Relaxed structures from a DFT study of Ge on Au's site at the coherent twin boundary on (111) in Au (Fm-3m)

They can include metastable forms and reference structures, such as a clean host or a free molecule. Learned potentials proposed many of the starting structures, and made any amorphous part.

A guest at one site (Au167Ge), relaxed in r2SCAN:
168
Lattice="8.7494 -5.0515 0 0 10.1029 0 0 0 33.4003" pbc="T T T"
Au 5.83 -3.366 2.347
Au 4.373 -0.841 2.349
Au 7.291 -0.843 2.349
Au 2.919 1.685 2.347
Au 5.834 1.685 2.349
Au 1.458 4.208 2.349
Au 4.376 4.21 2.349
Au 0 6.732 2.347
Au 2.915 6.736 2.349
Au 1.457 -0.841 2.353
Au 0 1.682 2.353
Au 7.293 4.21 2.353
Au 7.294 -4.211 4.744
Au 2.914 -1.682 4.734
Au 5.829 -1.683 4.73
Au 1.455 0.84 4.744
Au 4.377 0.845 4.73
Au 7.293 0.838 4.73
Au 0 3.365 4.734
Au 2.921 3.368 4.73
Au 5.835 3.369 4.734
Au 1.457 5.89 4.73
Au 4.372 5.897 4.73
Au 0 8.422 4.744
Au 4.372 -2.524 7.128
Au 7.289 -2.527 7.128
Ge 0 0 7.128
Au 2.916 0.003 7.128
Au 5.833 0 7.128
Au 1.46 2.524 7.128
Au 4.377 2.527 7.128
Au 7.293 2.525 7.128
Au 0 5.049 7.128
Au 2.916 5.051 7.128
Au 5.833 5.054 7.128
Au 1.456 7.576 7.128
Au 7.294 -4.211 9.513
Au 2.914 -1.682 9.522
Au 5.829 -1.683 9.527
Au 1.455 0.84 9.513
Au 4.377 0.845 9.527
Au 7.293 0.838 9.527
Au 0 3.365 9.522
Au 2.921 3.368 9.527
Au 5.835 3.369 9.522
Au 1.457 5.89 9.527
Au 4.372 5.897 9.527
Au 0 8.422 9.513
Au 5.83 -3.366 11.91
Au 1.457 -0.841 11.903
Au 4.373 -0.841 11.908
Au 7.291 -0.843 11.908
Au 0 1.682 11.903
Au 2.919 1.685 11.91
Au 5.834 1.685 11.908
Au 1.458 4.208 11.908
Au 4.376 4.21 11.908
Au 7.293 4.21 11.903
Au 0 6.732 11.91
Au 2.915 6.736 11.908
Au 4.373 -2.525 14.292
Au 7.292 -2.527 14.288
Au 0 0 14.289
Au 2.915 0 14.288
Au 5.833 0 14.289
Au 1.458 2.525 14.288
Au 4.376 2.526 14.292
Au 7.292 2.527 14.288
Au 0 5.05 14.292
Au 2.916 5.051 14.289
Au 5.834 5.052 14.288
Au 1.457 7.578 14.288
Au 7.291 -4.21 16.672
Au 2.916 -1.683 16.671
Au 5.834 -1.684 16.67
Au 1.458 0.842 16.672
Au 4.374 0.841 16.67
Au 7.291 0.843 16.67
Au 0 3.367 16.671
Au 2.915 3.367 16.67
Au 5.834 3.368 16.671
Au 1.459 5.895 16.67
Au 4.376 5.892 16.67
Au 0 8.419 16.672
Au 5.832 -3.367 19.053
Au 1.459 -0.842 19.054
Au 4.375 -0.842 19.053
Au 7.291 -0.842 19.053
Au 0 1.684 19.054
Au 2.917 1.684 19.053
Au 5.833 1.684 19.053
Au 1.458 4.21 19.053
Au 4.375 4.21 19.053
Au 7.291 4.209 19.054
Au 0 6.734 19.053
Au 2.916 6.735 19.053
Au 4.375 -2.526 21.436
Au 7.291 -2.526 21.434
Au 0 0 21.437
Au 2.916 0 21.434
Au 5.833 0 21.434
Au 1.458 2.525 21.434
Au 4.375 2.526 21.436
Au 7.292 2.526 21.434
Au 0 5.051 21.436
Au 2.916 5.051 21.434
Au 5.833 5.052 21.434
Au 1.458 7.577 21.434
Au 7.29 -4.209 23.828
Au 2.914 -1.683 23.828
Au 5.833 -1.683 23.828
Au 1.46 0.843 23.828
Au 4.375 0.841 23.828
Au 7.29 0.842 23.828
Au 0 3.365 23.828
Au 2.916 3.368 23.828
Au 5.835 3.369 23.828
Au 1.459 5.893 23.828
Au 4.374 5.893 23.828
Au 0 8.417 23.828
Au 4.375 -2.526 26.221
Au 7.291 -2.526 26.222
Au 0 0 26.22
Au 2.916 0 26.222
Au 5.833 0 26.223
Au 1.458 2.525 26.222
Au 4.375 2.526 26.221
Au 7.292 2.526 26.222
Au 0 5.051 26.221
Au 2.916 5.051 26.223
Au 5.833 5.052 26.222
Au 1.458 7.577 26.222
Au 5.832 -3.367 28.604
Au 1.459 -0.842 28.603
Au 4.375 -0.842 28.604
Au 7.291 -0.842 28.604
Au 0 1.684 28.603
Au 2.917 1.684 28.604
Au 5.833 1.684 28.604
Au 1.458 4.21 28.604
Au 4.375 4.21 28.604
Au 7.291 4.209 28.603
Au 0 6.734 28.604
Au 2.916 6.735 28.604
Au 7.291 -4.21 30.985
Au 2.916 -1.683 30.986
Au 5.834 -1.684 30.987
Au 1.458 0.842 30.985
Au 4.374 0.841 30.987
Au 7.291 0.843 30.987
Au 0 3.367 30.986
Au 2.915 3.367 30.987
Au 5.834 3.368 30.986
Au 1.459 5.895 30.987
Au 4.376 5.892 30.987
Au 0 8.419 30.985
Au 4.373 -2.525 33.365
Au 7.292 -2.527 33.369
Au 0 0 33.367
Au 2.915 0 33.369
Au 5.833 0 33.368
Au 1.458 2.525 33.369
Au 4.376 2.526 33.365
Au 7.292 2.527 33.369
Au 0 5.05 33.365
Au 2.916 5.051 33.368
Au 5.834 5.052 33.369
Au 1.457 7.578 33.369

A guest at one site (Au167Ge), relaxed in r2SCAN:
168
Lattice="8.7494 -5.0515 0 0 10.1029 0 0 0 33.4003" pbc="T T T"
Au 5.833 -3.366 2.349
Au 4.375 -0.842 2.347
Au 7.29 -0.843 2.349
Au 5.833 1.685 2.349
Au 1.458 4.21 2.347
Au 4.376 4.209 2.349
Au 7.291 4.21 2.347
Au 0.001 6.734 2.349
Au 2.915 6.734 2.349
Au 1.458 -0.838 2.354
Au 0.003 1.682 2.354
Au 2.913 1.682 2.354
Au 7.298 -4.209 4.735
Au 2.913 -1.679 4.735
Au 5.833 -1.684 4.734
Au 4.368 0.842 4.735
Au 7.291 0.842 4.732
Au 0.003 3.362 4.735
Au 2.914 3.362 4.735
Au 5.833 3.368 4.734
Au 1.458 5.894 4.734
Au 4.375 5.893 4.732
Au 0.004 8.424 4.735
Ge 1.458 0.842 4.752
Au 4.377 -2.526 7.128
Au 7.29 -2.525 7.136
Au 0 0 7.131
Au 2.917 0 7.131
Au 5.834 -0.002 7.128
Au 1.458 2.526 7.131
Au 4.376 2.526 7.136
Au 7.289 2.526 7.128
Au 5.832 5.05 7.128
Au 0.001 5.053 7.128
Au 2.916 5.053 7.128
Au 1.458 7.576 7.136
Au 7.289 -4.209 9.528
Au 5.831 -1.683 9.525
Au 8.748 -1.682 9.528
Au 1.458 0.842 9.523
Au 4.377 0.842 9.528
Au 7.291 0.842 9.523
Au 2.918 3.369 9.528
Au 5.835 3.369 9.525
Au 1.458 5.891 9.525
Au 4.375 5.893 9.523
Au -0.001 8.417 9.528
Au 2.917 8.417 9.528
Au 5.831 -3.366 11.908
Au 1.458 -0.841 11.906
Au 4.374 -0.841 11.908
Au 7.289 -0.841 11.908
Au 0.001 1.683 11.906
Au 2.916 1.683 11.906
Au 5.835 1.685 11.908
Au 1.458 4.208 11.908
Au 4.377 4.21 11.908
Au 7.292 4.21 11.908
Au 0.001 6.733 11.908
Au 2.916 6.733 11.908
Au 4.373 -2.526 14.289
Au 7.292 -2.526 14.288
Au 0 0 14.29
Au 2.916 0 14.29
Au 5.832 0.001 14.289
Au 1.458 2.526 14.29
Au 4.373 2.525 14.288
Au 7.292 2.526 14.289
Au -0.001 5.05 14.289
Au 2.917 5.05 14.289
Au 5.834 5.053 14.289
Au 1.458 7.579 14.288
Au 7.291 -4.209 16.672
Au 2.916 -1.684 16.672
Au 5.833 -1.684 16.669
Au 1.458 0.842 16.671
Au 4.375 0.842 16.672
Au 7.291 0.842 16.67
Au 0 3.368 16.672
Au 2.917 3.368 16.672
Au 5.833 3.368 16.669
Au 1.458 5.894 16.669
Au 4.375 5.893 16.67
Au 0 8.419 16.672
Au 5.833 -3.367 19.052
Au 1.458 -0.841 19.054
Au 4.375 -0.842 19.053
Au 7.291 -0.842 19.052
Au 0.001 1.684 19.054
Au 2.916 1.684 19.054
Au 5.833 1.684 19.052
Au 1.458 4.21 19.053
Au 4.375 4.209 19.052
Au 7.291 4.21 19.053
Au 0 6.735 19.052
Au 2.916 6.735 19.052
Au 7.291 -2.526 21.435
Au 2.918 -0.001 21.435
Au 5.833 0.001 21.435
Au 8.748 -0.001 21.435
Au 1.458 2.527 21.435
Au 4.375 2.526 21.435
Au 7.292 2.525 21.435
Au 2.918 5.051 21.435
Au 5.833 5.053 21.435
Au 8.748 5.051 21.435
Au 1.458 7.577 21.435
Au 4.374 7.576 21.435
Au 7.292 -4.21 23.829
Au 2.916 -1.683 23.829
Au 5.833 -1.684 23.828
Au 1.458 0.842 23.825
Au 4.374 0.842 23.829
Au 7.291 0.842 23.829
Au 0 3.367 23.829
Au 2.916 3.367 23.829
Au 5.833 3.368 23.828
Au 1.458 5.894 23.828
Au 4.375 5.893 23.829
Au 0 8.42 23.829
Au 4.374 -2.526 26.221
Au 7.291 -2.525 26.221
Au 0 0 26.22
Au 2.916 0 26.22
Au 5.833 0.001 26.221
Au 1.458 2.526 26.22
Au 4.375 2.526 26.221
Au 7.292 2.525 26.221
Au -0.001 5.051 26.221
Au 2.917 5.051 26.221
Au 5.833 5.052 26.221
Au 1.458 7.577 26.221
Au 5.834 -3.368 28.604
Au 1.458 -0.842 28.602
Au 4.373 -0.841 28.602
Au 7.292 -0.842 28.604
Au 0 1.684 28.602
Au 2.917 1.684 28.602
Au 5.832 1.683 28.604
Au 1.458 4.208 28.602
Au 4.374 4.209 28.604
Au 7.292 4.21 28.602
Au 0 6.736 28.604
Au 2.917 6.736 28.604
Au 7.291 -4.209 30.985
Au 2.916 -1.684 30.985
Au 5.83 -1.682 30.982
Au 1.458 0.842 30.982
Au 4.375 0.842 30.985
Au 7.291 0.842 30.983
Au 0 3.367 30.985
Au 2.917 3.367 30.985
Au 5.836 3.369 30.982
Au 1.458 5.89 30.982
Au 4.375 5.893 30.983
Au 0 8.419 30.985
Au 4.374 -2.526 33.367
Au 7.288 -2.524 33.362
Au 0.001 0.001 33.366
Au 2.915 0.001 33.366
Au 5.833 0.001 33.367
Au 1.458 2.524 33.366
Au 4.378 2.527 33.362
Au 7.292 2.525 33.367
Au -0.001 5.051 33.367
Au 2.917 5.051 33.367
Au 5.833 5.052 33.367
Au 1.458 7.574 33.362

A guest at one site (Au167Ge), relaxed in r2SCAN:
168
Lattice="8.7494 -5.0515 0 0 10.1029 0 0 0 33.4003" pbc="T T T"
Au 5.833 -3.368 2.352
Au 1.461 -0.837 2.352
Au 4.372 -0.837 2.352
Au 7.291 -0.842 2.352
Au 0.006 1.684 2.352
Ge 2.916 1.684 2.358
Au 5.827 1.684 2.352
Au 1.461 4.204 2.352
Au 4.371 4.204 2.352
Au 7.291 4.209 2.352
Au 0 6.735 2.352
Au 2.916 6.736 2.352
Au 2.916 -1.684 4.74
Au 5.835 -1.684 4.736
Au 1.46 0.843 4.736
Au 4.373 0.843 4.736
Au 7.292 0.84 4.736
Au 0 3.368 4.74
Au 2.916 3.365 4.736
Au 5.833 3.368 4.74
Au 8.748 3.368 4.736
Au 1.459 5.895 4.736
Au 4.374 5.895 4.736
Au 7.29 5.892 4.736
Au 4.376 -2.524 7.131
Au 7.292 -2.528 7.131
Au 2.916 0.002 7.133
Au 5.839 -0.003 7.136
Au 1.46 2.525 7.133
Au 4.373 2.525 7.133
Au 7.29 2.524 7.131
Au 8.744 5.048 7.136
Au 0.002 5.052 7.131
Au 2.916 5.058 7.136
Au 5.831 5.052 7.131
Au 1.457 7.579 7.131
Au 7.29 -4.209 9.527
Au 2.916 -1.685 9.523
Au 5.833 -1.685 9.527
Au 1.458 0.842 9.524
Au 4.374 0.842 9.524
Au 7.292 0.843 9.527
Au -0.001 3.368 9.523
Au 2.916 3.367 9.524
Au 5.834 3.368 9.523
Au 1.457 5.894 9.527
Au 4.376 5.894 9.527
Au 0 8.418 9.527
Au 5.833 -3.368 11.907
Au 1.458 -0.841 11.905
Au 4.375 -0.841 11.905
Au 7.292 -0.842 11.906
Au 0.001 1.683 11.905
Au 2.916 1.684 11.908
Au 5.832 1.683 11.905
Au 1.459 4.209 11.905
Au 4.374 4.209 11.905
Au 7.29 4.209 11.906
Au 0 6.735 11.907
Au 2.916 6.736 11.906
Au 4.375 -2.525 14.288
Au 7.291 -2.526 14.288
Au 0.001 0.001 14.288
Au 2.916 0 14.288
Au 5.832 0.001 14.288
Au 1.458 2.526 14.288
Au 4.375 2.526 14.288
Au 7.291 2.526 14.288
Au 0 5.051 14.288
Au 2.916 5.05 14.288
Au 5.833 5.051 14.288
Au 1.458 7.577 14.288
Au 7.291 -4.209 16.67
Au 2.916 -1.683 16.67
Au 5.833 -1.684 16.67
Au 1.458 0.842 16.671
Au 4.375 0.842 16.671
Au 7.291 0.842 16.67
Au 0.001 3.367 16.67
Au 2.916 3.368 16.671
Au 5.832 3.367 16.67
Au 1.458 5.893 16.67
Au 4.375 5.893 16.67
Au 0 8.419 16.67
Au 5.833 -3.368 19.052
Au 1.458 -0.842 19.052
Au 4.375 -0.842 19.052
Au 7.291 -0.842 19.052
Au 0 1.684 19.052
Au 2.916 1.684 19.053
Au 5.833 1.684 19.052
Au 1.458 4.21 19.052
Au 4.375 4.21 19.052
Au 7.291 4.21 19.052
Au 0 6.735 19.052
Au 2.916 6.735 19.052
Au 4.375 -2.525 21.435
Au 7.291 -2.526 21.435
Au 0 0 21.435
Au 2.916 0 21.433
Au 5.833 0 21.435
Au 1.458 2.526 21.433
Au 4.375 2.526 21.433
Au 7.291 2.525 21.435
Au 0.001 5.052 21.435
Au 2.916 5.051 21.435
Au 5.832 5.052 21.435
Au 1.458 7.578 21.435
Au 7.291 -4.209 23.828
Au 2.916 -1.684 23.827
Au 5.833 -1.684 23.828
Au 1.458 0.842 23.826
Au 4.375 0.842 23.826
Au 7.291 0.842 23.828
Au 0 3.368 23.827
Au 2.916 3.368 23.826
Au 5.833 3.368 23.827
Au 1.458 5.894 23.828
Au 4.375 5.894 23.828
Au 0 8.419 23.828
Au 4.375 -2.525 26.221
Au 7.292 -2.526 26.221
Au 0.002 0.001 26.219
Au 2.916 -0.001 26.22
Au 5.831 0.001 26.219
Au 1.458 2.526 26.22
Au 4.375 2.526 26.22
Au 7.29 2.525 26.221
Au 2.916 5.05 26.219
Au 0.001 5.051 26.221
Au 5.832 5.051 26.221
Au 1.458 7.578 26.221
Au 5.833 -3.368 28.601
Au 1.458 -0.842 28.603
Au 4.374 -0.842 28.603
Au 7.288 -0.84 28.599
Au 0 1.684 28.603
Au 2.916 1.684 28.599
Au 5.833 1.684 28.603
Au 1.458 4.209 28.603
Au 4.375 4.209 28.603
Au 7.294 4.211 28.599
Au 0 6.735 28.601
Au 2.916 6.732 28.599
Au 7.291 -4.209 30.985
Au 5.832 -1.684 30.985
Au 8.746 -1.682 30.979
Au 1.459 0.842 30.982
Au 4.374 0.842 30.982
Au 7.291 0.843 30.985
Au 2.916 3.366 30.982
Au 5.836 3.37 30.979
Au 1.457 5.893 30.985
Au 4.375 5.893 30.985
Au 0.001 8.419 30.985
Au 2.916 8.415 30.979
Au 7.291 -2.524 33.367
Au 0 0 33.365
Au 2.916 0.003 33.369
Au 5.833 0 33.365
Au 8.748 -0.001 33.367
Au 1.461 2.524 33.369
Au 4.372 2.524 33.369
Au 7.291 2.527 33.367
Au 2.916 5.052 33.365
Au 5.834 5.051 33.367
Au 1.459 7.576 33.367
Au 4.373 7.576 33.367

A guest at one site (Au167Ge), relaxed in r2SCAN:
168
Lattice="8.7494 -5.0515 0 0 10.1029 0 0 0 33.4003" pbc="T T T"
Au 5.832 -3.367 2.357
Au 1.456 -0.841 2.353
Au 4.375 -0.843 2.354
Au 7.292 -0.841 2.354
Au 0 1.681 2.353
Au 2.917 1.684 2.357
Au 5.831 1.684 2.354
Au 1.457 4.211 2.354
Au 4.374 4.208 2.354
Au 7.293 4.211 2.353
Au 0 6.735 2.357
Au 2.918 6.736 2.354
Au 7.292 -4.21 4.739
Au 2.92 -1.686 4.742
Au 5.834 -1.683 4.737
Au 1.457 0.841 4.739
Au 4.375 0.841 4.737
Au 7.29 0.842 4.737
Au 0 3.372 4.742
Au 2.916 3.368 4.737
Au 5.829 3.366 4.742
Au 1.459 5.894 4.737
Au 4.375 5.892 4.737
Au 0 8.42 4.739
Au 4.377 -2.527 7.133
Au 7.292 -2.526 7.13
Au 0 0 7.135
Au 2.916 0 7.13
Au 5.833 0 7.132
Au 1.458 2.526 7.13
Au 4.372 2.524 7.133
Au 7.291 2.526 7.13
Au 0 5.055 7.133
Au 2.916 5.051 7.132
Au 5.833 5.051 7.13
Au 1.458 7.577 7.13
Au 7.291 -4.209 9.525
Au 2.916 -1.684 9.522
Au 5.834 -1.684 9.524
Au 1.459 0.842 9.525
Au 4.374 0.841 9.524
Au 7.29 0.843 9.524
Au 0 3.367 9.522
Au 2.915 3.368 9.524
Au 5.833 3.368 9.522
Au 1.459 5.894 9.524
Au 4.375 5.892 9.524
Au 0 8.419 9.525
Au 5.832 -3.367 11.906
Au 1.459 -0.842 11.906
Au 4.374 -0.842 11.905
Au 7.291 -0.842 11.905
Au 0 1.684 11.906
Au 2.917 1.684 11.906
Au 5.833 1.684 11.905
Au 1.458 4.209 11.905
Au 4.375 4.21 11.905
Au 7.291 4.209 11.906
Au 0 6.735 11.906
Au 2.916 6.736 11.905
Au 4.375 -2.526 14.289
Au 7.291 -2.526 14.287
Au 0 0 14.288
Au 2.916 0 14.287
Au 5.833 0 14.286
Au 1.458 2.525 14.287
Au 4.375 2.526 14.289
Au 7.291 2.526 14.287
Au 0 5.051 14.289
Au 2.916 5.051 14.286
Au 5.833 5.052 14.287
Au 1.458 7.577 14.287
Au 7.291 -4.209 16.67
Au 2.916 -1.683 16.67
Au 5.834 -1.683 16.669
Au 1.459 0.842 16.67
Au 4.375 0.841 16.669
Au 7.29 0.842 16.669
Au 0 3.367 16.67
Au 2.916 3.368 16.669
Au 5.834 3.368 16.67
Au 1.459 5.894 16.669
Au 4.375 5.892 16.669
Au 0 8.418 16.67
Au 5.833 -3.368 19.051
Au 1.458 -0.842 19.052
Au 4.375 -0.842 19.052
Au 7.291 -0.842 19.052
Au 0 1.683 19.052
Au 2.916 1.684 19.051
Au 5.833 1.684 19.052
Au 1.458 4.21 19.052
Au 4.375 4.209 19.052
Au 7.292 4.21 19.052
Au 0 6.735 19.051
Au 2.917 6.735 19.052
Au 4.375 -2.526 21.435
Au 7.291 -2.525 21.432
Au 0 0 21.434
Au 2.917 0 21.432
Au 5.833 0 21.435
Au 1.459 2.526 21.432
Au 4.374 2.525 21.435
Au 7.291 2.525 21.432
Au 0 5.052 21.435
Au 2.916 5.051 21.435
Au 5.832 5.051 21.432
Au 1.459 7.577 21.432
Au 7.291 -4.209 23.825
Au 2.915 -1.683 23.826
Au 5.834 -1.684 23.828
Au 1.458 0.842 23.825
Au 4.373 0.841 23.828
Au 7.291 0.843 23.828
Au 0 3.366 23.826
Au 2.915 3.367 23.828
Au 5.834 3.368 23.826
Au 1.458 5.895 23.828
Au 4.376 5.892 23.828
Au 0 8.419 23.825
Au 4.372 -2.524 26.217
Au 7.291 -2.526 26.22
Au 0 0 26.216
Au 2.917 0 26.22
Au 5.833 0 26.219
Au 1.459 2.526 26.22
Au 4.378 2.528 26.217
Au 7.292 2.525 26.22
Au 0 5.048 26.217
Au 2.916 5.051 26.219
Au 5.833 5.052 26.22
Au 1.458 7.577 26.22
Au 5.829 -3.366 28.597
Au 1.457 -0.841 28.6
Au 4.375 -0.841 28.602
Au 7.29 -0.842 28.602
Au 0 1.683 28.6
Au 2.92 1.686 28.597
Au 5.834 1.683 28.602
Au 1.459 4.209 28.602
Au 4.375 4.21 28.602
Au 7.292 4.21 28.6
Au 0 6.731 28.597
Au 2.916 6.735 28.602
Au 7.294 -4.211 30.986
Au 2.917 -1.684 30.982
Au 5.832 -1.684 30.985
Au 1.456 0.84 30.986
Au 4.375 0.843 30.985
Au 7.292 0.841 30.985
Au 0 3.368 30.982
Au 2.918 3.367 30.985
Au 5.833 3.367 30.982
Au 1.457 5.892 30.985
Au 4.374 5.895 30.985
Au 0 8.422 30.986
Au 4.375 -2.526 33.369
Au 7.294 -2.531 33.37
Ge 0 0 33.372
Au 2.91 0 33.37
Au 5.833 0 33.37
Au 1.455 2.52 33.37
Au 4.375 2.526 33.369
Au 7.294 2.531 33.37
Au 0 5.052 33.369
Au 2.916 5.051 33.37
Au 5.839 5.051 33.37
Au 1.455 7.583 33.37
